Relaxed structures from a DFT study of interstitial H near the interface of amorphous HfO2 on amorphous Al2O3

They can include metastable forms and reference structures, such as a clean host or a free molecule. Learned potentials proposed many of the starting structures, and made any amorphous part.

A periodic cell (Al52HHf40O158, net moment 1 μB), relaxed in r2SCAN:
251
Lattice="11 0 0 0 11 0 0 0 23.3476" pbc="T T T"
Al 7.728 5.76 0.023
O 0.757 4.641 0.121
O 2.423 0.206 0.331
Hf 10.966 6.658 0.298
Hf 4.705 2.307 0.429
O 9.679 3.092 0.527
O 3.898 5.502 0.495
O 6.855 7.223 0.646
Hf 8.157 1.857 0.816
Hf 4.375 10.123 1.034
Hf 7.851 8.934 1.127
O 9.637 8.008 1.237
O 4.281 7.914 1.419
O 1.194 8.082 1.381
O 8.536 10.966 1.464
O 7.475 5.004 1.637
O 0.977 1.967 1.653
Hf 5.383 5.807 1.941
O 6.152 9.875 1.935
O 4.318 1.123 1.969
O 5.063 3.748 1.969
O 10.203 5.632 2.082
Hf 0.06 3.803 2.161
H 10.459 10.821 2.299
O 7.003 1.767 2.58
O 3.023 10 2.589
Hf 2.331 0.898 2.804
O 0.093 10.376 2.89
O 1.665 4.364 3.065
Hf 2.842 7.998 3.077
Hf 10.621 8.289 3.06
O 8.325 9.071 3.198
O 3.863 6.275 3.315
Hf 8.443 5.266 3.392
Hf 7.308 10.92 3.443
O 9.549 3.459 3.526
O 6.58 6.466 3.551
Hf 5.347 2.687 3.708
O 1.179 7.155 3.748
O 3.554 1.869 4.159
O 9.396 6.991 4.158
O 7.103 3.945 4.358
O 8.953 0.552 4.473
O 1.325 1.026 4.519
O 4.54 4.282 4.615
Hf 2.605 5.169 4.625
Hf 7.462 7.946 4.771
O 3.287 8.594 4.886
O 6.381 9.774 4.863
O 10.807 9.017 5.021
O 6.487 1.521 5.122
Hf 8.443 2.493 5.074
Hf 10.803 0.013 5.307
O 1.959 3.526 5.611
Hf 5.721 5.571 5.69
O 7.766 6.023 5.742
O 5.775 7.59 5.93
O 4.197 0.268 6.095
Hf 2.635 1.621 6.137
O 10.29 2.042 6.145
O 10.056 5.033 6.065
O 1.331 6.03 6.077
Hf 10.559 7.174 6.067
Hf 4.645 9.284 6.077
O 8.598 8.551 6.259
O 3.812 5.894 6.474
O 1.425 10.963 6.759
O 8.098 3.156 6.916
O 4.387 2.831 7.003
Hf 0.636 4.124 7.008
Hf 5.672 1.241 7.197
O 0.938 8.18 7.334
O 9.914 10.605 7.323
O 7.746 0.817 7.492
Hf 8.447 5.088 7.477
O 6.293 5.014 7.553
Hf 7.931 9.831 7.561
Hf 2.549 6.932 7.705
O 5.881 10.13 7.732
O 1.579 2.393 7.837
O 9.642 6.867 7.853
O 3.69 8.689 7.86
Hf 9.468 1.76 8.046
Hf 0.641 9.938 8.309
O 10.076 3.791 8.4
O 1.491 5.307 8.423
Hf 4.895 4.024 8.645
O 3.852 0.797 8.658
O 6.01 2.336 8.946
O 4.109 5.893 9.299
O 10.978 0.783 9.352
O 8.396 9.238 9.35
Hf 4.271 9.936 9.43
O 8.375 5.461 9.529
Hf 2.199 1.648 9.624
O 3.18 3.502 9.681
O 2.11 10.339 9.728
Hf 9.439 7.315 9.847
O 2.221 7.289 9.942
O 10.988 8.673 9.895
O 8.874 2.163 9.967
O 5.78 8.448 10.02
Hf 2.171 5.206 10.31
O 5.834 10.936 10.446
Hf 9.565 4.031 10.505
O 0.772 3.759 10.554
O 5.602 3.979 10.789
Hf 5.585 1.882 10.889
Hf 4.515 7.135 10.865
O 10.528 6.033 10.998
Hf 7.245 9.592 11.048
O 3.697 1.486 11.249
O 3.616 8.956 11.229
Hf 10.171 0.832 11.277
Hf 1.498 8.883 11.329
O 8.364 7.85 11.471
O 1.262 1.431 11.591
O 8.231 0.27 11.759
O 8.233 4.425 12.04
O 3.199 5.936 12.014
O 6.121 6.486 12.019
O 10.14 2.683 12.114
Al 6.5 4.745 12.052
O 10.96 10.101 12.095
Al 0.846 3.159 12.229
Al 2.723 1.201 12.733
O 6.459 2.074 12.703
Al 10.729 6.265 12.759
O 1.1 7.441 12.82
Al 7.47 7.321 12.954
O 6.83 9.086 12.984
O 0.621 4.763 13.097
O 2.109 10.453 13.22
Al 8.111 1.32 13.324
O 2.229 2.907 13.355
O 4.236 0.636 13.648
O 9.049 6.332 13.554
Al 2.715 6.606 13.623
O 9.804 0.716 13.686
O 6.558 4.577 13.846
Al 0.32 10.659 13.862
Al 8.349 4.531 13.964
O 3.521 8.191 13.99
Al 5.615 1.533 14.196
O 8.617 2.8 14.295
Al 3.559 10.014 14.264
O 7.01 0.461 14.525
O 4.343 5.851 14.48
Al 1.507 4.086 14.671
O 6.73 7.294 14.72
Al 6.818 9.696 14.655
O 0.856 1.2 14.871
Al 10.21 2.11 14.906
Al 4.875 7.519 15.002
Al 5.359 4.593 15.12
O 1.915 5.841 15.074
O 10.81 9.633 15.211
O 10.823 3.805 15.349
O 5.162 9.494 15.293
O 5.212 2.782 15.398
O 8.215 9.165 15.604
O 8.403 5.193 15.781
Al 8.2 7.28 15.846
O 3.056 10.813 15.786
Al 2.168 1.347 16.04
O 2.387 3.202 15.989
O 9.968 7.068 16.191
O 9.656 1.214 16.325
Al 9.305 10.416 16.337
Al 10.229 5.173 16.435
Al 0.03 8.453 16.504
O 4.284 7.346 16.666
Al 2.244 6.263 16.808
O 5.831 4.886 16.863
Al 4.323 10.297 17.009
O 1.606 7.932 17.148
Al 5.491 2.385 17.174
Al 7.614 4.655 17.321
O 5.293 0.708 17.364
O 7.234 2.843 17.384
O 0.692 5.527 17.381
O 7.354 7.159 17.447
Al 8.524 1.665 17.564
O 10.325 9.705 17.634
O 7.996 10.995 17.574
O 2.432 1.561 17.755
Al 2.503 3.4 17.787
Al 5.611 7.614 17.773
O 9.544 4.354 17.917
O 3.157 5.189 17.901
O 5.505 9.324 18.038
O 2.936 10.091 18.218
O 4.372 3.167 18.388
Al 4.868 4.974 18.426
Al 2.087 8.677 18.679
Al 6.848 10.283 18.663
O 1.129 3.578 18.965
O 9.174 2.032 19.139
Al 0.114 5.095 19.06
O 7.594 5.134 19.067
O 5.326 6.576 19.13
Al 8.033 6.986 19.2
Al 2.664 0.546 19.258
Al 10.659 10.384 19.252
O 9.764 6.805 19.395
O 7.725 8.897 19.428
O 0.833 0.637 19.585
Al 8.797 3.833 19.571
O 0.633 8.968 19.653
O 3.049 7.947 19.938
O 6.71 0.477 20.055
O 1.095 6.248 20.084
Al 0.946 2.33 20.204
O 5.306 4.439 20.247
O 2.708 2.048 20.299
Al 10.944 7.548 20.428
O 9.434 10.761 20.449
Al 8.276 1.276 20.528
Al 3.917 3.272 20.453
O 3.793 10.719 20.516
O 10.215 4.255 20.56
O 7.797 3.02 20.808
Al 2.679 6.39 20.85
Al 5.81 6.086 20.885
O 7.319 7.027 20.928
Al 4.049 8.962 21.026
Al 7.299 8.761 21.133
Al 5.314 0.341 21.247
O 2.952 4.626 21.216
O 5.718 9.432 21.37
O 5.027 2.281 21.462
Al 6.383 3.498 21.629
O 4.437 6.99 21.626
O 0.467 2.465 21.927
O 10.873 8.067 22.123
Al 9.474 10.623 22.214
O 8.439 1.038 22.319
O 6.462 5.117 22.32
Al 10.363 3.939 22.374
O 8.289 9.323 22.49
O 2.056 6.627 22.598
O 3.367 9.005 22.745
O 9.392 5.561 22.781
O 5.227 0.389 23.042
Al 2.529 4.659 22.987
O 0.01 10.963 22.96
Hf 1.336 9.486 23.131
Al 3.667 7.197 23.244
Al 1.346 1.595 23.267
O 6.629 2.778 23.301
O 2.838 2.896 23.293

A periodic cell (Al52HHf40O158, net moment 1 μB), relaxed in r2SCAN:
251
Lattice="11 0 0 0 11 0 0 0 23.3476" pbc="T T T"
Al 7.788 5.728 0.017
O 0.745 4.54 0.136
Hf 0.059 6.611 0.132
Hf 4.688 2.283 0.444
O 9.687 3.1 0.547
O 3.752 5.431 0.502
Hf 1.334 9.446 0.461
O 7.256 7.309 0.581
O 2.5 0.199 0.707
Hf 8.188 1.856 0.824
Hf 4.47 9.956 1.006
O 1.761 7.481 1.137
O 10.208 8.36 1.117
Hf 8.128 8.99 1.082
O 4.453 7.815 1.298
O 8.73 0.041 1.52
O 7.48 5.003 1.631
O 0.792 1.813 1.696
O 6.382 9.888 1.727
H 0.038 1.216 1.844
O 5.069 3.764 1.941
Hf 5.277 5.803 1.901
O 10.23 5.809 2.046
O 4.496 1.23 2.076
Hf 0.009 3.959 2.135
O 1.123 9.679 2.517
O 7.13 1.792 2.655
Hf 2.551 0.647 2.892
O 3.732 10.022 2.931
O 1.659 4.314 3.013
Hf 2.861 8.111 2.982
Hf 10.696 8.139 3.135
O 8.443 9.001 3.153
O 3.84 6.32 3.277
Hf 8.338 5.274 3.419
Hf 7.386 10.887 3.362
O 9.534 3.536 3.528
O 6.537 6.474 3.516
Hf 5.315 2.672 3.675
O 1.239 7.04 3.694
O 3.517 1.873 4.202
O 9.394 6.939 4.223
O 1.283 0.838 4.443
O 7.059 3.949 4.362
O 8.982 0.524 4.48
O 4.488 4.296 4.552
Hf 2.535 5.258 4.556
Hf 7.431 7.951 4.738
O 6.34 9.751 4.702
O 10.789 9.085 4.935
Hf 8.405 2.474 5.038
O 3.153 8.48 4.965
O 6.455 1.541 5.152
Hf 10.787 0.043 5.472
O 1.892 3.567 5.567
Hf 5.657 5.579 5.651
O 7.709 6.032 5.727
O 5.741 7.609 5.893
Hf 4.575 9.288 5.976
O 4.14 0.271 6.085
Hf 2.612 1.679 6.136
O 10.022 5.099 6.138
O 1.278 6.084 6.067
Hf 10.478 7.208 6.125
O 10.269 2.049 6.152
O 8.564 8.617 6.214
O 3.763 5.883 6.448
O 1.402 0.028 6.842
O 8.091 3.164 6.886
O 4.328 2.827 6.988
Hf 0.624 4.166 7.011
Hf 5.64 1.235 7.171
O 0.872 8.223 7.341
O 9.893 10.605 7.395
O 7.721 0.815 7.505
O 6.248 5.013 7.519
Hf 8.39 5.097 7.484
Hf 2.523 6.978 7.648
Hf 7.895 9.83 7.59
O 5.856 10.125 7.669
O 1.57 2.454 7.839
O 3.666 8.717 7.822
O 9.525 6.938 7.871
Hf 9.424 1.791 8.064
O 10.047 3.803 8.406
O 1.469 5.362 8.413
Hf 0.629 9.951 8.383
Hf 4.863 4.032 8.628
O 3.834 0.802 8.653
O 5.985 2.352 8.913
O 4.101 5.906 9.29
O 10.978 0.822 9.366
O 8.383 9.258 9.382
Hf 4.261 9.937 9.401
O 8.355 5.467 9.539
Hf 2.194 1.673 9.617
O 3.162 3.528 9.678
O 2.111 10.351 9.758
O 2.222 7.327 9.935
Hf 9.415 7.332 9.877
O 10.975 8.682 9.931
O 8.842 2.174 9.979
O 5.781 8.455 9.995
Hf 2.163 5.245 10.295
O 5.838 10.947 10.406
O 0.77 3.783 10.548
Hf 9.565 4.042 10.507
O 5.606 3.988 10.773
Hf 5.6 1.894 10.87
Hf 4.523 7.143 10.853
O 10.521 6.044 11.002
Hf 7.224 9.604 11.065
O 3.711 1.514 11.237
O 3.637 8.967 11.231
Hf 10.171 0.837 11.289
Hf 1.518 8.893 11.357
O 8.354 7.865 11.495
O 1.272 1.444 11.583
O 8.226 0.272 11.766
O 8.234 4.425 12.037
Al 6.502 4.752 12.043
O 3.204 5.95 12.005
O 6.124 6.494 12.016
O 10.147 2.69 12.107
O 10.967 10.115 12.101
Al 0.855 3.171 12.218
Al 2.736 1.209 12.718
O 6.461 2.08 12.694
Al 10.737 6.268 12.764
O 1.109 7.445 12.828
Al 7.465 7.321 12.974
O 6.813 9.088 12.999
O 0.628 4.766 13.092
O 2.121 10.451 13.2
Al 8.111 1.328 13.325
O 2.233 2.906 13.35
O 4.244 0.638 13.636
O 9.058 6.326 13.553
Al 2.74 6.606 13.623
O 9.81 0.722 13.682
O 6.569 4.59 13.839
Al 0.33 10.663 13.864
Al 8.358 4.533 13.958
O 3.536 8.195 13.997
Al 5.616 1.544 14.19
O 8.621 2.801 14.294
Al 3.569 10.015 14.251
O 7.012 0.473 14.526
O 4.363 5.868 14.489
Al 1.517 4.076 14.664
O 6.746 7.289 14.737
Al 6.829 9.709 14.664
O 0.863 1.19 14.879
Al 10.213 2.103 14.908
Al 4.891 7.532 15.022
Al 5.382 4.611 15.121
O 1.94 5.826 15.058
O 10.821 9.621 15.199
O 10.83 3.791 15.33
O 5.176 9.497 15.3
O 5.218 2.805 15.381
O 8.223 9.166 15.608
O 8.415 5.186 15.783
O 3.067 10.8 15.768
Al 8.208 7.283 15.874
Al 2.193 1.333 16.032
O 2.401 3.19 15.978
O 9.983 7.057 16.187
O 9.65 1.199 16.323
Al 9.323 10.4 16.344
Al 10.238 5.16 16.414
Al 0.057 8.434 16.485
O 4.325 7.355 16.691
Al 2.261 6.232 16.796
O 5.857 4.875 16.873
Al 4.368 10.294 16.983
Al 5.51 2.399 17.149
O 1.63 7.902 17.123
O 5.296 0.731 17.303
Al 7.645 4.637 17.323
O 0.721 5.471 17.329
O 7.253 2.832 17.363
O 7.374 7.166 17.479
Al 8.523 1.642 17.572
O 10.35 9.675 17.62
O 8.025 10.964 17.613
O 2.497 1.546 17.741
Al 2.537 3.383 17.77
Al 5.634 7.627 17.814
O 9.58 4.342 17.914
O 3.2 5.171 17.888
O 5.559 9.345 18.043
O 2.985 10.062 18.18
O 4.415 3.162 18.416
Al 4.916 4.98 18.445
Al 2.156 8.638 18.648
Al 6.914 10.235 18.727
O 1.17 3.531 18.942
Al 0.147 5.036 19.007
O 9.148 2.041 19.145
O 7.624 5.111 19.064
Al 2.715 0.496 19.236
O 5.351 6.575 19.17
Al 10.724 10.361 19.217
Al 8.036 6.96 19.251
O 9.769 6.813 19.414
O 0.886 0.618 19.541
O 7.728 8.857 19.515
Al 8.822 3.826 19.587
O 0.714 8.967 19.628
O 1.159 6.234 19.904
O 3.104 7.9 19.904
O 6.752 0.423 20.121
Al 1.015 2.292 20.188
O 2.767 1.977 20.294
O 5.374 4.433 20.272
Al 4.001 3.198 20.372
Al 0.028 7.526 20.366
O 9.521 10.784 20.41
O 10.271 4.235 20.538
O 3.819 10.637 20.51
Al 8.317 1.267 20.562
Al 2.722 6.291 20.739
O 7.862 3.034 20.886
Al 5.767 6.088 20.978
O 7.311 6.979 20.986
O 2.996 4.503 21.123
Al 4.021 8.877 21.107
Al 7.314 8.72 21.23
Al 5.306 0.294 21.266
O 5.081 2.241 21.424
O 5.709 9.369 21.512
Al 6.399 3.49 21.652
O 4.354 6.952 21.698
O 0.488 2.414 21.905
O 10.994 8.037 22.059
Al 9.67 10.638 22.157
O 8.594 1.031 22.338
Al 10.373 3.872 22.343
O 6.422 5.1 22.417
O 1.952 6.353 22.368
O 8.451 9.364 22.435
O 9.439 5.504 22.74
O 3.131 8.956 22.713
Al 2.493 4.559 22.887
O 0.232 10.967 22.922
O 5.1 0.381 23.039
Al 1.374 1.492 23.24
O 6.621 2.704 23.307
O 2.765 2.781 23.311
Al 3.332 7.142 23.328

A periodic cell (Al52HHf40O158, charge -1), relaxed in r2SCAN:
251
Lattice="11 0 0 0 11 0 0 0 23.3476" pbc="T T T"
Al 7.676 5.664 0.027
Al 1.525 1.888 0.086
O 0.752 4.634 0.146
Hf 10.909 6.665 0.137
Al 3.219 7.352 0.054
H 0.376 0.701 0.361
O 2.728 0.537 0.507
Hf 4.75 2.262 0.453
Hf 1.343 9.974 0.504
O 9.828 2.975 0.632
O 3.659 5.662 0.613
O 6.947 7.217 0.62
Hf 8.274 1.788 0.792
Hf 4.547 10.068 1.022
O 1.605 7.894 1.144
Hf 7.95 8.909 1.119
O 9.818 8.115 1.18
O 4.367 7.944 1.389
O 8.522 10.926 1.464
O 7.395 5.001 1.66
O 1.342 2.276 1.871
O 5.047 3.795 1.905
Hf 5.331 5.917 1.861
O 10.098 5.664 2.031
O 6.261 9.8 1.989
O 4.628 1.16 2.121
Hf 0.09 3.923 2.213
O 0.575 10.127 2.38
O 3.171 10.028 2.497
O 7.247 1.857 2.659
Hf 2.517 0.969 2.872
O 1.607 4.671 3.134
Hf 2.862 8.057 3.067
Hf 10.624 8.479 3.074
O 8.441 9.098 3.212
Hf 8.447 5.329 3.344
O 3.909 6.367 3.364
Hf 7.411 10.95 3.418
O 6.603 6.545 3.526
Hf 5.435 2.742 3.644
O 9.599 3.562 3.598
O 1.14 7.363 3.736
O 3.627 1.964 4.219
O 9.43 7.032 4.186
O 7.116 4.004 4.363
O 9.042 0.595 4.492
O 1.403 0.928 4.527
O 4.59 4.314 4.603
Hf 2.686 5.2 4.662
Hf 7.51 7.98 4.766
O 3.313 8.707 4.874
O 6.466 9.827 4.877
Hf 8.466 2.545 5.034
O 10.761 9.209 4.995
O 6.517 1.577 5.129
Hf 10.848 0.137 5.471
O 1.968 3.546 5.598
Hf 5.765 5.611 5.666
O 7.79 6.07 5.753
O 5.808 7.633 5.923
Hf 10.582 7.23 6.032
O 4.234 0.309 6.102
O 10.099 5.111 6.094
O 1.378 6.093 6.059
Hf 4.694 9.325 6.065
Hf 2.693 1.679 6.18
O 10.349 2.128 6.181
O 8.637 8.582 6.282
O 3.858 5.933 6.493
O 1.466 0.049 6.869
O 8.143 3.202 6.898
O 4.398 2.863 7.009
Hf 0.658 4.166 7.001
Hf 5.72 1.285 7.165
O 0.966 8.247 7.307
O 9.938 10.659 7.389
O 7.778 0.856 7.477
O 6.321 5.039 7.541
Hf 8.477 5.137 7.471
Hf 7.95 9.866 7.562
Hf 2.575 6.978 7.697
O 5.908 10.181 7.74
O 1.619 2.468 7.856
O 9.686 6.909 7.852
O 3.72 8.731 7.851
Hf 9.471 1.82 8.063
O 10.1 3.835 8.414
O 1.514 5.355 8.417
Hf 0.665 9.958 8.365
Hf 4.927 4.06 8.637
O 3.857 0.838 8.68
O 6.037 2.363 8.93
O 4.133 5.919 9.299
O 0.011 0.838 9.373
O 8.411 9.254 9.35
Hf 4.283 9.973 9.429
O 8.393 5.497 9.527
Hf 2.199 1.687 9.639
O 3.219 3.528 9.692
Hf 9.462 7.336 9.842
O 2.13 10.361 9.762
O 2.265 7.325 9.949
O 0.018 8.681 9.913
O 8.884 2.192 9.973
O 5.793 8.47 10.007
Hf 2.199 5.224 10.299
O 0.818 3.752 10.545
Hf 9.59 4.06 10.504
O 5.844 10.955 10.454
O 5.621 3.998 10.773
Hf 5.57 1.903 10.871
Hf 4.523 7.166 10.864
O 10.554 6.034 10.986
Hf 7.253 9.597 11.047
O 3.648 8.988 11.247
Hf 10.178 0.855 11.287
O 3.693 1.502 11.272
Hf 1.528 8.905 11.365
O 8.389 7.864 11.474
O 1.264 1.431 11.613
O 8.233 0.28 11.741
O 8.235 4.419 12.016
Al 6.51 4.769 12.032
O 3.222 5.937 12.007
O 6.139 6.508 12.004
O 10.159 2.712 12.11
O 10.954 10.106 12.084
Al 0.868 3.169 12.228
Al 2.716 1.19 12.748
O 6.428 2.046 12.693
Al 10.748 6.261 12.753
O 1.113 7.441 12.821
Al 7.492 7.322 12.956
O 6.849 9.086 12.984
O 0.653 4.769 13.083
O 2.102 10.417 13.195
Al 8.085 1.302 13.312
O 2.231 2.893 13.37
O 9.065 6.305 13.529
Al 2.736 6.577 13.625
O 4.202 0.616 13.683
O 9.797 0.712 13.658
O 6.565 4.587 13.817
Al 8.353 4.513 13.937
Al 0.306 10.638 13.853
O 3.52 8.168 13.988
Al 5.595 1.511 14.202
O 8.595 2.778 14.273
Al 3.541 9.979 14.265
O 7 0.443 14.515
O 4.357 5.856 14.482
Al 1.51 4.048 14.681
O 6.738 7.281 14.713
Al 6.812 9.68 14.661
O 0.841 1.156 14.874
Al 10.188 2.078 14.893
Al 4.88 7.519 15.02
Al 5.377 4.598 15.102
O 1.936 5.798 15.062
O 10.788 9.587 15.176
O 5.196 2.806 15.343
O 10.802 3.768 15.292
O 5.156 9.466 15.281
O 8.2 9.139 15.617
O 8.384 5.159 15.761
O 2.986 10.71 15.788
Al 8.17 7.258 15.882
O 2.368 3.136 15.995
Al 2.155 1.278 16.053
O 9.95 7.031 16.163
O 9.609 1.167 16.302
Al 9.3 10.371 16.344
Al 10.193 5.122 16.397
Al 0.027 8.406 16.47
O 4.299 7.36 16.686
Al 2.215 6.196 16.807
O 5.836 4.84 16.855
Al 4.306 10.256 17.004
Al 5.458 2.381 17.115
O 1.589 7.868 17.136
O 5.21 0.718 17.172
O 7.21 2.761 17.326
Al 7.621 4.546 17.289
O 0.677 5.418 17.3
O 7.305 7.131 17.463
Al 8.492 1.596 17.568
O 10.361 9.674 17.605
O 7.996 10.914 17.612
O 2.437 1.497 17.763
Al 2.523 3.337 17.791
Al 5.584 7.618 17.833
O 9.524 4.232 17.858
O 3.17 5.14 17.87
O 5.532 9.345 18.062
O 2.926 10.041 18.23
O 4.389 3.134 18.384
Al 4.885 4.938 18.435
Al 2.065 8.622 18.675
Al 6.937 10.158 18.761
O 1.13 3.497 18.936
Al 0.099 4.988 18.977
O 7.562 5.015 19.023
O 9.13 1.989 19.137
O 5.283 6.547 19.174
O 9.715 6.633 19.168
Al 7.968 6.837 19.213
Al 10.693 10.324 19.241
Al 2.673 0.498 19.282
O 7.692 8.729 19.511
O 0.84 0.591 19.627
Al 8.792 3.768 19.578
O 0.593 8.869 19.643
O 1.124 6.204 19.855
O 3.034 7.956 19.947
O 6.733 0.405 20.098
Al 0.978 2.302 20.235
Al 10.854 7.378 20.237
O 2.735 2.022 20.289
O 5.325 4.404 20.276
O 9.364 10.665 20.306
Al 3.928 3.247 20.491
O 10.235 4.184 20.537
O 3.79 10.689 20.547
Al 8.312 1.217 20.554
Al 2.628 6.385 20.778
O 7.818 2.973 20.867
Al 5.639 6.064 21.012
O 7.246 6.85 20.979
Al 3.966 8.925 21.142
O 2.965 4.637 21.161
Al 7.226 8.588 21.211
Al 5.325 0.277 21.261
O 5.672 9.346 21.411
O 5.041 2.234 21.482
Al 6.384 3.458 21.66
O 4.293 7.031 21.737
O 10.335 7.461 21.848
O 0.572 2.496 21.963
Al 9.544 10.39 22.042
O 8.74 0.961 22.3
Al 10.371 3.869 22.403
O 1.877 6.565 22.409
O 0.126 9.878 22.402
O 6.266 5.049 22.46
O 8.218 9.295 22.474
O 9.294 5.302 22.836
O 3.205 9.139 22.817
Al 2.506 4.753 22.941
O 5.367 0.348 23.051
O 2.964 3.043 23.246
O 6.699 2.679 23.312
